Relaxed structures from a DFT study of a Si dangling bond (backed by three Si) near the interface of HfSiO4 on Si(001)

They can include metastable forms and reference structures, such as a clean host or a free molecule. Learned potentials proposed many of the starting structures, and made any amorphous part.

A reaction's end (H5Hf19O88Si123, net moment 1 μB), relaxed in r2SCAN:
235
Lattice="10.8885 0 0 0 10.8885 0 -1.2979 0.0441 32.6726" pbc="T T T"
O 3.582 6.837 0.05
O 1.107 3.922 0.143
O 9.269 1.509 0.198
H 8.093 5.489 0.167
Si 0.221 5.273 0.428
Si 4.82 5.8 0.427
Si 5.623 10.272 0.454
Si 8.048 2.538 0.554
Si 7.409 8.663 0.643
Si 10.345 0.38 0.694
Si 2.542 7.944 0.719
Si 2.24 2.907 0.773
Si 8.9 4.663 1.135
Si 6.482 1.27 1.774
Si 6.398 6.919 1.841
Si 3.832 4.173 1.892
Si 3.83 9.549 1.855
Si 9.181 9.59 1.874
Si 1.043 1.404 2.067
Si 1.092 6.743 2.054
Si 5.176 2.707 3.147
Si 7.865 5.532 3.095
Si 10.554 8.195 3.218
Si 2.471 10.883 3.25
Si 7.843 0.034 3.281
Si 5.08 8.187 3.309
Si 10.632 2.744 3.418
Si 2.495 5.448 3.379
Si 6.565 4.093 4.491
Si 3.804 1.401 4.582
Si 9.194 6.833 4.564
Si 1.072 9.53 4.582
Si 6.488 9.548 4.631
Si 9.195 1.396 4.651
Si 1.083 4.125 4.705
Si 3.802 6.835 4.713
Si 5.217 5.436 5.941
Si 5.141 0.041 5.972
Si 10.608 0.017 5.95
Si 2.448 2.72 5.998
Si 7.861 2.778 5.969
Si 10.567 5.504 5.97
Si 2.408 8.202 6.005
Si 7.856 8.175 5.967
Si 1.067 1.366 7.345
Si 6.508 1.403 7.319
Si 3.827 4.104 7.311
Si 9.23 4.124 7.34
Si 1.042 6.842 7.339
Si 9.24 9.543 7.303
Si 3.78 9.571 7.349
Si 6.523 6.807 7.35
Si 2.439 5.471 8.647
Si 2.425 0.025 8.726
Si 7.876 0.021 8.651
Si -0.294 2.749 8.691
Si 5.166 2.756 8.686
Si 7.883 5.466 8.727
Si -0.303 8.201 8.689
Si 5.145 8.186 8.694
Si 3.817 1.406 10.043
Si 9.209 1.376 10.032
Si 1.1 4.118 10.027
Si 3.765 6.823 10.048
Si 6.534 9.553 10.04
Si 6.505 4.1 10.078
Si 9.243 6.851 10.062
Si 1.056 9.533 10.067
Si 5.178 0.04 11.391
Si 7.844 2.705 11.425
Si 2.486 2.786 11.392
Si -0.258 5.49 11.379
Si 5.133 5.478 11.414
Si 2.414 8.171 11.436
Si 7.878 8.195 11.431
Si -0.325 10.9 11.383
Si 1.097 1.383 12.635
Si 9.242 4.117 12.669
Si 3.825 9.56 12.724
Si 3.823 4.127 12.832
Si 1.063 6.809 12.83
Si 6.487 6.836 12.772
Si 9.225 9.563 12.806
Si 6.482 1.359 12.852
Si -0.234 2.759 13.934
Si 2.435 0.045 14.007
Si 7.848 5.404 14.046
Si 5.162 8.25 14.147
Si 5.147 2.751 14.244
Si 2.462 5.48 14.209
Si -0.327 8.18 14.17
Si 7.844 10.869 14.216
Si 9.313 1.454 15.299
Si 1.05 4.04 15.422
Si 9.083 6.826 15.435
Si 1.146 9.57 15.407
Si 3.662 1.383 15.507
Si 6.597 4.079 15.58
Si 3.85 6.875 15.554
Si 6.518 9.499 15.689
Si -0.133 0.201 16.613
Si -0.503 5.306 16.587
Si 5.618 5.88 16.718
Si 8.353 2.973 16.797
Si 2.732 8.531 16.824
Si 4.893 10.793 16.825
Si 2.011 2.449 16.889
Si 7.316 7.548 16.888
O 9.355 4.209 17.254
O 0.896 1.28 17.38
O 3.845 9.643 17.525
H 9.975 10.341 17.627
O 0.322 6.187 17.671
O 5.354 0.823 18.108
O 8.198 2.045 18.099
H 5.247 5.526 18.11
O 2.067 8.213 18.286
O 2.38 2.987 18.369
O 7.624 7.539 18.5
Hf 0.577 7.167 19.315
O 3.146 0.643 19.616
Si 4.778 1 19.605
O -0.318 0.451 19.833
O 9.907 8.564 19.768
Hf 3.19 9.416 19.892
Hf 8.834 1.722 19.953
Hf 1.511 2.098 19.974
O 9.806 5.884 20.003
O -0.122 3.261 20.139
O 4.151 7.731 20.079
O 5.085 2.447 20.229
O 4.33 5.044 20.248
O 7.507 0.384 20.294
O 1.942 6.25 20.322
O 1.264 9.213 20.346
O 8.316 3.637 20.448
Hf 8.236 7.287 20.362
Si -0.236 9.842 20.505
O 5.197 10.536 20.467
Si 9.708 4.387 20.718
Si 3.514 6.37 20.729
Si 4.235 3.618 21.007
O 2.693 3.171 21.087
O 7.592 8.985 21.267
Si 6.618 10.361 21.435
O 7.037 6.225 21.652
O 1.384 0.947 21.878
O 3.17 9.762 22.048
O 9.334 1.663 22.1
O -0.634 9.905 22.066
O 9.957 4.73 22.293
O 3.622 6.575 22.309
O 9.289 7.358 22.341
O 4.897 3.878 22.498
O 6.916 0.567 22.646
O 5.732 9.245 22.604
Si 2.668 0.299 22.705
O 3.833 1.36 22.904
Si 8.021 1.666 23.115
Si 9.655 6.034 23.218
Hf 7.339 7.997 23.188
Hf -0.179 0.395 23.307
Hf 6.545 5.034 23.325
Hf 4.13 8.192 23.324
O 7.338 3.107 23.367
O 5.731 6.964 23.899
O 8.243 5.897 24.049
O 2.077 7.996 24.009
O 1.856 10.903 24.094
Hf 4.572 2.677 24.199
O 0.035 6.192 24.182
O 8.908 0.988 24.342
O 7.842 9.128 24.656
Si 1.341 6.821 24.872
O -0.226 10.011 24.942
O 5.669 1.276 24.989
O 5.616 4.386 25.152
O 2.438 5.662 25.188
O 3.974 9.206 25.171
O 3.005 3.111 25.323
Hf 1.757 9.432 25.712
Hf 8.87 10.309 25.778
Si 2.522 4.393 26.192
O 0.975 7.679 26.198
Si 5.913 1.09 26.554
Si 4.534 9.268 26.697
O 7.455 0.678 26.882
O -1.029 1.174 26.922
O 1.061 4.282 26.916
O 5.669 8.171 27.067
O 5.065 10.733 27.086
O 5.608 2.498 27.246
Hf 5.701 4.426 27.206
O 1.254 10.666 27.179
O 3.582 4.632 27.428
O 8.991 9.176 27.398
O 3.171 9.094 27.536
O 7.617 4.712 27.747
Si 0.24 0.786 27.794
O 1.144 2.03 28.392
Hf 8.438 1.08 28.629
Si 5.813 7.665 28.627
O 5.182 6.166 28.652
Hf 0.599 4.107 28.764
O 9.575 3.192 28.875
Si 8.488 8.892 28.9
Si 8.641 4.577 28.994
O 7.399 7.679 28.999
O -0.555 0.286 29.15
O 3.539 0.863 29.078
O -0.931 5.596 29.063
O 5.232 3.812 29.465
O 7.861 10.27 29.458
Si 2.31 1.718 29.59
O 7.139 2.051 29.642
O 1.637 5.742 29.592
O 4.934 8.597 29.593
Hf 3.677 5.07 29.688
Hf 3.367 9.794 29.667
O -1.071 8.519 29.815
O 2.404 3.334 29.896
O 1.625 8.805 29.926
Si 6.506 3.337 30.345
O 7.705 4.477 30.334
Hf 0.222 7.054 30.369
O 1.567 0.71 30.629
Hf 0.194 10.135 30.75
O 3.981 5.405 31.584
O 3.841 10.274 31.575
O -0.852 6.114 31.694
O 5.994 2.977 31.822
H 6.519 8.282 31.949
O -1.067 10.842 32.032
O 0.406 8.468 32.058
H 1.619 2.262 32.329

A reaction's end (H5Hf19O88Si123, net moment 1 μB), relaxed in r2SCAN:
235
Lattice="10.8885 0 0 0 10.8885 0 -1.2979 0.0441 32.6726" pbc="T T T"
O 1.189 3.931 0.067
O 3.588 6.824 0.072
O 9.26 1.458 0.16
Si 0.245 5.228 0.447
Si 4.815 5.774 0.436
Si 5.559 10.226 0.471
Si 8.096 2.513 0.625
Si 10.348 0.354 0.686
Si 2.272 2.887 0.75
Si 2.54 7.929 0.726
Si 7.379 8.673 0.687
Si 6.458 1.241 1.74
Si 9.316 4.192 1.729
Si 6.439 6.861 1.8
Si 3.832 4.156 1.905
Si 3.808 9.518 1.892
Si 9.185 9.57 1.871
Si 1.037 1.411 2.047
Si 1.092 6.726 2.056
Si 5.181 2.687 3.144
Si 7.88 5.489 3.095
Si 10.546 8.172 3.219
Si 7.834 0.028 3.259
Si 10.567 2.847 3.283
Si 5.111 8.142 3.292
Si 2.447 10.888 3.25
Si 2.492 5.431 3.386
Si 6.549 4.086 4.499
Si 3.799 1.389 4.579
Si 9.207 1.427 4.593
Si 9.18 6.821 4.568
Si 1.059 9.524 4.578
Si 6.491 9.533 4.614
Si 1.067 4.101 4.682
Si 3.805 6.823 4.709
Si 10.592 0.035 5.918
Si 5.204 5.426 5.947
Si 5.138 0.024 5.958
Si 2.432 2.713 5.982
Si 7.865 2.77 5.953
Si 10.565 5.49 5.96
Si 2.407 8.198 5.992
Si 7.852 8.172 5.965
Si 1.061 1.357 7.335
Si 6.507 1.393 7.302
Si 3.809 4.093 7.304
Si 9.227 4.116 7.333
Si 1.039 6.836 7.325
Si 6.518 6.801 7.347
Si 3.778 9.562 7.342
Si 9.236 9.555 7.285
Si 7.87 0.018 8.643
Si 2.431 5.467 8.642
Si 2.42 0.018 8.716
Si -0.297 2.741 8.684
Si 5.16 2.747 8.67
Si 7.88 5.46 8.72
Si -0.306 8.205 8.67
Si 5.141 8.179 8.69
Si 3.813 1.399 10.034
Si 9.204 1.372 10.027
Si 1.093 4.113 10.022
Si 3.76 6.817 10.043
Si 9.241 6.852 10.049
Si 6.529 9.549 10.034
Si 6.499 4.093 10.066
Si 1.053 9.528 10.059
Si 5.173 0.036 11.385
Si 7.839 2.702 11.419
Si 2.483 2.781 11.385
Si -0.263 5.489 11.371
Si 5.13 5.472 11.407
Si 2.41 8.167 11.431
Si 7.875 8.191 11.423
Si -0.328 10.896 11.377
Si 1.093 1.38 12.631
Si 9.237 4.116 12.663
Si 3.82 9.557 12.72
Si 6.478 1.355 12.847
Si 3.82 4.123 12.828
Si 1.059 6.806 12.826
Si 6.484 6.831 12.767
Si 9.222 9.559 12.802
Si -0.239 2.758 13.929
Si 2.431 0.043 14.005
Si 7.845 5.402 14.044
Si 5.159 8.247 14.143
Si 5.144 2.748 14.241
Si 2.459 5.477 14.206
Si -0.33 8.176 14.167
Si 7.84 10.866 14.212
Si 9.309 1.452 15.295
Si 1.046 4.038 15.419
Si 9.08 6.824 15.435
Si 1.142 9.567 15.405
Si 3.659 1.381 15.506
Si 6.595 4.076 15.578
Si 3.848 6.874 15.552
Si 6.514 9.497 15.687
Si -0.137 0.199 16.609
Si -0.505 5.305 16.587
Si 5.616 5.878 16.717
Si 8.351 2.971 16.797
Si 2.729 8.53 16.824
Si 4.891 10.793 16.825
Si 2.006 2.447 16.887
Si 7.314 7.546 16.89
O 9.354 4.206 17.253
O 0.892 1.278 17.376
O 3.842 9.644 17.527
H 9.971 10.341 17.626
O 0.318 6.183 17.675
O 5.351 0.822 18.11
O 8.198 2.044 18.101
H 5.242 5.523 18.108
O 2.064 8.213 18.287
O 2.373 2.986 18.369
O 7.623 7.54 18.503
Hf 0.576 7.168 19.316
O 3.145 0.646 19.62
Si 4.778 1.003 19.607
O -0.318 0.455 19.838
O 9.906 8.567 19.772
Hf 3.188 9.419 19.892
Hf 8.834 1.726 19.956
Hf 1.511 2.101 19.979
O 9.804 5.888 20.009
O -0.122 3.265 20.146
O 4.151 7.736 20.08
O 5.086 2.45 20.23
O 7.507 0.388 20.301
O 4.33 5.05 20.25
O 1.941 6.255 20.326
O 1.264 9.218 20.348
O 8.315 3.64 20.45
Hf 8.236 7.293 20.366
Si -0.236 9.846 20.509
O 5.197 10.541 20.473
Si 9.706 4.391 20.722
Si 3.514 6.375 20.733
Si 4.237 3.623 21.007
O 2.696 3.173 21.091
O 7.592 8.991 21.274
Si 6.617 10.367 21.442
O 7.04 6.229 21.66
O 1.384 0.951 21.886
O 9.332 1.666 22.105
O 3.168 9.763 22.052
O -0.634 9.909 22.071
O 9.953 4.733 22.297
O 3.624 6.581 22.312
O 9.291 7.364 22.349
O 4.9 3.885 22.499
O 5.733 9.25 22.611
Si 2.665 0.299 22.712
O 6.911 0.575 22.653
O 3.834 1.357 22.916
Si 8.019 1.673 23.121
Si 9.658 6.038 23.224
Hf 7.342 8.006 23.197
Hf -0.183 0.399 23.313
Hf 6.55 5.042 23.33
Hf 4.13 8.197 23.331
O 7.338 3.115 23.37
O 5.734 6.97 23.907
O 2.079 7.998 24.017
O 8.247 5.903 24.058
O 1.852 10.904 24.1
Hf 4.573 2.684 24.196
O 0.044 6.186 24.183
O 8.905 0.996 24.349
O 7.84 9.143 24.661
Si 1.346 6.82 24.879
O 5.68 1.31 25.012
O -0.231 10.019 24.951
O 5.621 4.389 25.167
O 2.45 5.669 25.203
O 3.972 9.214 25.176
O 3.012 3.116 25.328
Hf 1.748 9.434 25.72
Hf 8.867 10.319 25.792
Si 2.534 4.396 26.202
O 0.971 7.679 26.201
Si 5.917 1.106 26.575
Si 4.53 9.282 26.703
O 7.455 0.685 26.905
O -1.036 1.19 26.934
O 1.074 4.288 26.925
O 5.665 8.19 27.082
O 5.054 10.751 27.085
Hf 5.717 4.434 27.211
O 1.229 10.649 27.201
O 5.637 2.505 27.299
O 3.594 4.617 27.442
O 8.993 9.164 27.395
O 3.167 9.098 27.54
O 7.636 4.736 27.728
Si 0.23 0.79 27.805
O 1.153 2.027 28.388
O 5.187 6.163 28.647
Si 5.805 7.667 28.637
Hf 8.434 1.123 28.65
Hf 0.616 4.11 28.773
O 9.588 3.23 28.87
Si 8.483 8.901 28.897
Si 8.662 4.623 28.975
O -0.907 5.633 29.046
O 7.39 7.694 29.01
O 3.545 0.835 29.11
O -0.574 0.307 29.163
O 7.86 10.291 29.438
O 5.269 3.827 29.535
Si 2.312 1.703 29.591
O 1.634 5.731 29.634
O 4.919 8.58 29.617
O 7.214 2.123 29.744
Hf 3.688 5.055 29.7
Hf 3.335 9.76 29.68
O -1.089 8.521 29.827
O 2.42 3.318 29.895
O 1.59 8.773 29.903
O 7.743 4.585 30.322
Si 6.573 3.428 30.415
Hf 0.186 7.032 30.39
O 1.547 0.702 30.619
Hf 0.189 10.116 30.742
H 6.372 10.871 31.014
H 5.831 0.45 31.21
O 3.974 5.388 31.593
O 3.7 10.179 31.619
O -0.932 6.104 31.718
O 6.131 3.199 31.943
O -1.068 10.8 32.03
O 0.409 8.444 32.06
H 1.687 2.231 32.336

A reaction's end (H5Hf19O88Si123, net moment 1 μB), relaxed in r2SCAN:
235
Lattice="10.8885 0 0 0 10.8885 0 -1.2979 0.0441 32.6726" pbc="T T T"
O 9.232 1.428 0.144
O 1.187 3.932 0.086
O 3.594 6.85 0.069
H 9.023 7.074 0.052
Si 4.822 5.796 0.424
Si 0.238 5.23 0.451
Si 8.03 8.108 0.493
Si 5.431 10.409 0.493
Si 8.101 2.516 0.621
Si 10.36 0.367 0.688
Si 2.521 7.933 0.716
Si 2.28 2.891 0.755
Si 9.311 4.2 1.73
Si 6.46 1.288 1.762
Si 6.465 6.898 1.755
Si 3.841 4.175 1.894
Si 3.745 9.569 1.865
Si 9.229 9.568 1.876
Si 1.029 1.439 2.056
Si 1.084 6.737 2.058
Si 7.861 5.5 3.092
Si 7.832 0.016 3.226
Si 5.183 2.727 3.162
Si 5.133 8.209 3.218
Si 10.576 8.199 3.249
Si 2.413 0.021 3.269
Si 10.563 2.869 3.288
Si 2.499 5.446 3.374
Si 6.556 4.106 4.517
Si 3.796 1.408 4.574
Si 9.207 1.419 4.571
Si 9.182 6.832 4.558
Si 1.07 9.537 4.616
Si 6.491 9.554 4.602
Si 1.073 4.121 4.68
Si 3.84 6.859 4.654
Si 10.588 0.05 5.927
Si 7.875 2.769 5.944
Si 5.208 5.459 5.938
Si 5.139 0.044 5.95
Si 2.433 2.73 5.981
Si 10.568 5.507 5.956
Si 2.442 8.206 5.984
Si 7.852 8.186 5.952
Si 1.062 1.375 7.334
Si 6.51 1.407 7.298
Si 3.811 4.119 7.293
Si 9.234 4.123 7.324
Si 6.521 6.822 7.344
Si 1.053 6.852 7.313
Si 3.791 9.577 7.342
Si 9.23 9.568 7.283
Si 7.868 0.031 8.644
Si 2.433 5.482 8.64
Si 2.423 0.032 8.71
Si -0.294 2.757 8.685
Si 5.162 2.768 8.66
Si 7.884 5.471 8.709
Si -0.298 8.22 8.658
Si 5.149 8.197 8.694
Si 3.816 1.417 10.025
Si 9.205 1.386 10.024
Si 1.097 4.128 10.022
Si 3.762 6.833 10.04
Si 9.248 6.864 10.037
Si 6.533 9.565 10.039
Si 6.502 4.109 10.06
Si 1.054 9.543 10.053
Si -0.327 0.021 11.374
Si 5.173 0.054 11.382
Si 7.839 2.716 11.415
Si 2.486 2.795 11.382
Si -0.262 5.504 11.368
Si 5.132 5.486 11.403
Si 2.41 8.182 11.428
Si 7.882 8.202 11.418
Si 1.094 1.393 12.627
Si 9.237 4.131 12.659
Si 3.819 9.573 12.716
Si 6.478 1.371 12.844
Si 3.821 4.136 12.824
Si 1.059 6.821 12.823
Si 6.487 6.845 12.762
Si 9.224 9.572 12.799
Si -0.239 2.771 13.925
Si 2.43 0.056 14.004
Si 7.844 5.415 14.042
Si 5.16 8.262 14.137
Si 5.143 2.761 14.24
Si 2.459 5.49 14.201
Si -0.33 8.189 14.166
Si 7.84 10.879 14.208
Si 9.309 1.465 15.291
Si 1.045 4.051 15.416
Si 9.078 6.837 15.432
Si 1.141 9.581 15.404
Si 3.657 1.395 15.505
Si 3.848 6.887 15.547
Si 6.594 4.089 15.576
Si 6.512 9.51 15.684
Si -0.139 0.212 16.608
Si -0.508 5.316 16.583
Si 5.614 5.891 16.714
Si 8.349 2.982 16.794
Si 2.727 8.541 16.822
Si 4.887 10.804 16.823
Si 2.003 2.461 16.887
Si 7.312 7.559 16.887
O 9.353 4.217 17.251
O 0.889 1.291 17.377
O 3.839 9.654 17.526
H 9.968 10.354 17.624
O 0.313 6.195 17.674
O 5.346 0.833 18.11
O 8.194 2.056 18.099
H 5.239 5.537 18.105
O 2.062 8.222 18.285
O 2.367 2.999 18.369
O 7.617 7.553 18.502
Hf 0.568 7.181 19.313
O 3.136 0.656 19.618
Si 4.769 1.013 19.606
O -0.328 0.466 19.837
O 9.897 8.578 19.772
Hf 3.18 9.428 19.889
Hf 8.823 1.737 19.955
Hf 1.501 2.11 19.975
O 9.796 5.9 20.007
O -0.131 3.275 20.145
O 4.141 7.745 20.088
O 5.076 2.46 20.229
O 4.318 5.059 20.249
O 7.496 0.4 20.3
O 1.93 6.266 20.326
O 1.255 9.23 20.342
O 8.306 3.652 20.449
Hf 8.227 7.304 20.365
Si -0.245 9.857 20.508
O 5.186 10.55 20.472
Si 9.698 4.402 20.72
Si 3.502 6.383 20.734
Si 4.226 3.632 21.005
O 2.685 3.18 21.091
O 7.582 9.001 21.274
Si 6.606 10.377 21.441
O 7.029 6.239 21.657
O 1.372 0.961 21.886
O 9.321 1.675 22.106
O 3.155 9.771 22.052
O -0.642 9.918 22.07
O 9.943 4.744 22.296
O 3.61 6.585 22.315
O 9.279 7.374 22.35
O 4.888 3.893 22.497
O 5.721 9.259 22.61
Si 2.653 0.307 22.712
O 6.901 0.583 22.653
O 3.825 1.362 22.916
Si 8.008 1.682 23.122
Si 9.646 6.047 23.223
Hf 7.331 8.017 23.197
Hf -0.195 0.409 23.313
Hf 6.537 5.054 23.325
Hf 4.116 8.205 23.326
O 7.324 3.124 23.367
O 5.722 6.979 23.903
O 2.064 8.005 24.017
O 8.234 5.912 24.056
O 1.841 10.913 24.102
Hf 4.567 2.69 24.192
O 0.028 6.195 24.186
O 8.893 1.008 24.351
O 7.828 9.153 24.663
Si 1.332 6.827 24.879
O 5.676 1.317 25.01
O -0.244 10.031 24.954
O 5.609 4.396 25.163
O 2.432 5.672 25.204
O 3.956 9.215 25.173
O 3.003 3.12 25.322
Hf 1.732 9.443 25.721
Hf 8.853 10.332 25.796
Si 2.52 4.396 26.199
O 0.961 7.686 26.203
Si 5.906 1.11 26.574
Si 4.521 9.281 26.696
O 7.44 0.691 26.917
O -1.058 1.185 26.948
O 1.061 4.279 26.923
O 5.65 8.182 27.07
O 5.052 10.746 27.075
Hf 5.704 4.435 27.205
O 1.197 10.63 27.221
O 5.619 2.507 27.298
O 3.58 4.62 27.438
O 8.973 9.18 27.402
O 3.159 9.114 27.539
O 7.623 4.728 27.723
Si 0.204 0.783 27.818
O 1.133 2.02 28.391
O 5.179 6.158 28.641
Si 5.796 7.664 28.626
Hf 8.403 1.108 28.675
Hf 0.597 4.102 28.771
O 9.566 3.218 28.877
Si 8.469 8.9 28.902
Si 8.645 4.613 28.972
O -0.924 5.623 29.038
O 7.38 7.687 29.001
O 3.547 0.853 29.062
O -0.593 0.313 29.184
O 5.25 3.821 29.536
O 7.837 10.277 29.464
Si 2.314 1.702 29.571
O 1.62 5.724 29.622
O 4.906 8.582 29.596
Hf 3.675 5.054 29.69
Hf 3.344 9.787 29.666
O 7.172 2.088 29.779
O -1.09 8.518 29.816
O 2.407 3.314 29.888
O 1.618 8.778 29.93
O 7.723 4.569 30.317
Si 6.549 3.417 30.42
Hf 0.179 7.021 30.383
O 1.586 0.663 30.596
Hf 0.189 10.106 30.737
O 3.964 5.404 31.577
O 3.848 10.28 31.587
O -0.914 6.074 31.703
H 6.207 8.777 31.926
O 6.116 3.209 31.954
O 0.378 8.429 32.049
O -1.029 10.825 32.042
H 1.671 2.23 32.327

A reaction's end (H5Hf19O88Si123, net moment 1 μB), relaxed in r2SCAN:
235
Lattice="10.8885 0 0 0 10.8885 0 -1.2979 0.0441 32.6726" pbc="T T T"
O 9.243 1.439 0.14
O 1.205 3.94 0.07
O 3.59 6.831 0.064
Si 4.822 5.786 0.429
Si 0.254 5.23 0.452
Si 5.593 10.289 0.461
Si 8.103 2.514 0.625
Si 10.356 0.363 0.68
Si 2.544 7.936 0.721
Si 7.375 8.727 0.73
Si 2.286 2.893 0.753
Si 9.324 4.198 1.724
Si 6.473 1.268 1.765
Si 6.439 6.885 1.799
Si 3.843 4.171 1.906
Si 3.819 9.548 1.857
Si 9.205 9.589 1.886
Si 1.037 1.427 2.046
Si 1.1 6.737 2.057
Si 7.884 5.504 3.085
Si 2.452 0.01 3.237
Si 5.187 2.708 3.154
Si 10.558 8.181 3.226
Si 7.848 0.043 3.272
Si 10.571 2.861 3.285
Si 5.109 8.168 3.279
Si 2.5 5.443 3.386
Si 6.557 4.107 4.501
Si 3.801 1.4 4.575
Si 9.216 1.444 4.602
Si 9.184 6.83 4.566
Si 1.07 9.539 4.577
Si 6.493 9.546 4.612
Si 1.073 4.114 4.683
Si 3.809 6.845 4.702
Si 10.601 0.048 5.919
Si 5.209 5.447 5.944
Si 5.141 0.038 5.956
Si 2.437 2.723 5.981
Si 7.87 2.788 5.957
Si 10.569 5.502 5.96
Si 2.412 8.212 5.994
Si 7.855 8.183 5.962
Si 1.067 1.37 7.337
Si 6.51 1.407 7.3
Si 3.814 4.108 7.299
Si 9.232 4.13 7.337
Si 1.042 6.849 7.325
Si 6.523 6.815 7.348
Si 3.783 9.575 7.343
Si 9.241 9.566 7.281
Si 7.873 0.029 8.641
Si 2.434 5.478 8.64
Si 2.425 0.03 8.717
Si -0.293 2.752 8.685
Si 5.163 2.761 8.668
Si 7.884 5.472 8.722
Si -0.304 8.217 8.669
Si 5.145 8.191 8.691
Si 3.817 1.412 10.033
Si 9.207 1.382 10.026
Si 1.098 4.124 10.022
Si 3.763 6.827 10.042
Si 9.245 6.864 10.05
Si 6.534 9.561 10.034
Si 6.502 4.104 10.066
Si 1.056 9.538 10.059
Si -0.326 0.016 11.377
Si 5.176 0.047 11.384
Si 7.841 2.711 11.418
Si 2.486 2.791 11.385
Si -0.26 5.499 11.371
Si 5.132 5.481 11.407
Si 2.412 8.176 11.431
Si 7.878 8.202 11.424
Si 1.096 1.389 12.63
Si 9.239 4.125 12.662
Si 3.823 9.566 12.719
Si 6.48 1.365 12.847
Si 3.822 4.132 12.828
Si 1.061 6.814 12.826
Si 6.486 6.84 12.766
Si 9.224 9.569 12.802
Si -0.237 2.766 13.928
Si 2.433 0.05 14.004
Si 7.846 5.41 14.043
Si 5.161 8.255 14.142
Si 5.145 2.755 14.242
Si 2.46 5.484 14.205
Si -0.329 8.184 14.167
Si 7.842 10.874 14.212
Si 9.311 1.459 15.295
Si 1.048 4.044 15.42
Si 9.081 6.83 15.434
Si 1.144 9.574 15.404
Si 3.66 1.387 15.506
Si 6.596 4.083 15.578
Si 3.849 6.88 15.55
Si 6.515 9.503 15.687
Si -0.136 0.205 16.609
Si -0.506 5.309 16.585
Si 5.616 5.884 16.716
Si 8.352 2.975 16.797
Si 2.729 8.534 16.823
Si 4.89 10.797 16.825
Si 2.007 2.452 16.889
Si 7.315 7.551 16.889
O 9.354 4.212 17.253
O 0.892 1.283 17.378
O 3.842 9.646 17.526
H 9.971 10.346 17.624
O 0.317 6.189 17.673
O 5.351 0.824 18.111
O 8.198 2.047 18.101
H 5.242 5.529 18.107
O 2.064 8.215 18.286
O 2.374 2.989 18.371
O 7.622 7.542 18.503
Hf 0.574 7.17 19.315
O 3.142 0.645 19.619
Si 4.775 1.002 19.607
O -0.321 0.454 19.837
O 9.903 8.566 19.772
Hf 3.186 9.417 19.892
Hf 8.83 1.725 19.956
Hf 1.508 2.099 19.977
O 9.803 5.887 20.007
O -0.125 3.263 20.144
O 4.148 7.734 20.082
O 5.083 2.448 20.232
O 4.326 5.047 20.249
O 7.503 0.387 20.3
O 1.938 6.253 20.323
O 1.261 9.217 20.346
O 8.313 3.64 20.449
Hf 8.233 7.291 20.365
Si -0.239 9.845 20.508
O 5.193 10.538 20.471
Si 9.704 4.39 20.72
Si 3.51 6.372 20.731
Si 4.233 3.62 21.008
O 2.692 3.17 21.092
O 7.59 8.988 21.273
Si 6.614 10.363 21.441
O 7.037 6.226 21.657
O 1.381 0.949 21.886
O 9.328 1.663 22.105
O 3.164 9.759 22.052
O -0.637 9.907 22.07
O 9.95 4.731 22.295
O 3.619 6.575 22.311
O 9.287 7.361 22.349
O 4.895 3.882 22.499
O 5.728 9.245 22.609
Si 2.662 0.295 22.712
O 6.908 0.569 22.653
O 3.833 1.351 22.914
Si 8.015 1.668 23.121
Si 9.654 6.034 23.223
Hf 7.338 8.003 23.196
Hf -0.186 0.396 23.313
Hf 6.544 5.04 23.326
Hf 4.124 8.191 23.328
O 7.328 3.108 23.37
O 5.729 6.964 23.903
O 2.073 7.991 24.015
O 8.242 5.898 24.055
O 1.85 10.9 24.101
Hf 4.577 2.675 24.195
O 0.037 6.181 24.185
O 8.902 0.994 24.35
O 7.834 9.138 24.662
Si 1.341 6.814 24.878
O -0.234 10.014 24.948
O 5.679 1.296 25.012
O 5.619 4.381 25.165
O 2.442 5.659 25.203
O 3.966 9.202 25.175
O 3.015 3.108 25.324
Hf 1.744 9.427 25.72
Hf 8.864 10.316 25.792
Si 2.532 4.385 26.2
O 0.969 7.672 26.202
Si 5.911 1.091 26.576
Si 4.528 9.263 26.7
O 7.447 0.67 26.915
O -1.049 1.167 26.942
O 1.072 4.27 26.924
O 5.658 8.165 27.071
O 5.057 10.729 27.083
Hf 5.713 4.419 27.207
O 1.216 10.629 27.208
O 5.627 2.49 27.296
O 3.591 4.609 27.439
O 8.995 9.164 27.396
O 3.166 9.089 27.542
O 7.635 4.708 27.72
Si 0.217 0.772 27.812
O 1.142 2.009 28.391
O 5.195 6.141 28.646
Si 5.812 7.646 28.627
Hf 8.415 1.082 28.671
Hf 0.611 4.088 28.772
O 9.581 3.191 28.864
Si 8.488 8.878 28.895
Si 8.661 4.582 28.963
O -0.913 5.597 29.05
O 7.401 7.664 28.982
O 3.542 0.834 29.071
O -0.58 0.29 29.174
O 5.259 3.802 29.535
O 7.851 10.251 29.459
Si 2.315 1.69 29.58
O 1.63 5.714 29.63
O 4.931 8.563 29.607
Hf 3.687 5.041 29.695
Hf 3.364 9.767 29.676
O 7.168 2.047 29.774
O -1.072 8.499 29.812
O 2.417 3.305 29.888
O 1.627 8.772 29.936
O 7.745 4.512 30.309
Si 6.554 3.378 30.414
Hf 0.192 7.014 30.394
O 1.569 0.68 30.615
Hf 0.2 10.102 30.74
H 7.179 6.3 31.517
O 3.97 5.388 31.586
O 3.835 10.273 31.577
O -0.936 6.093 31.714
H 6.821 6.857 31.865
O 6.116 3.191 31.95
O -1.043 10.804 32.036
O 0.393 8.429 32.058
H 1.697 2.232 32.339
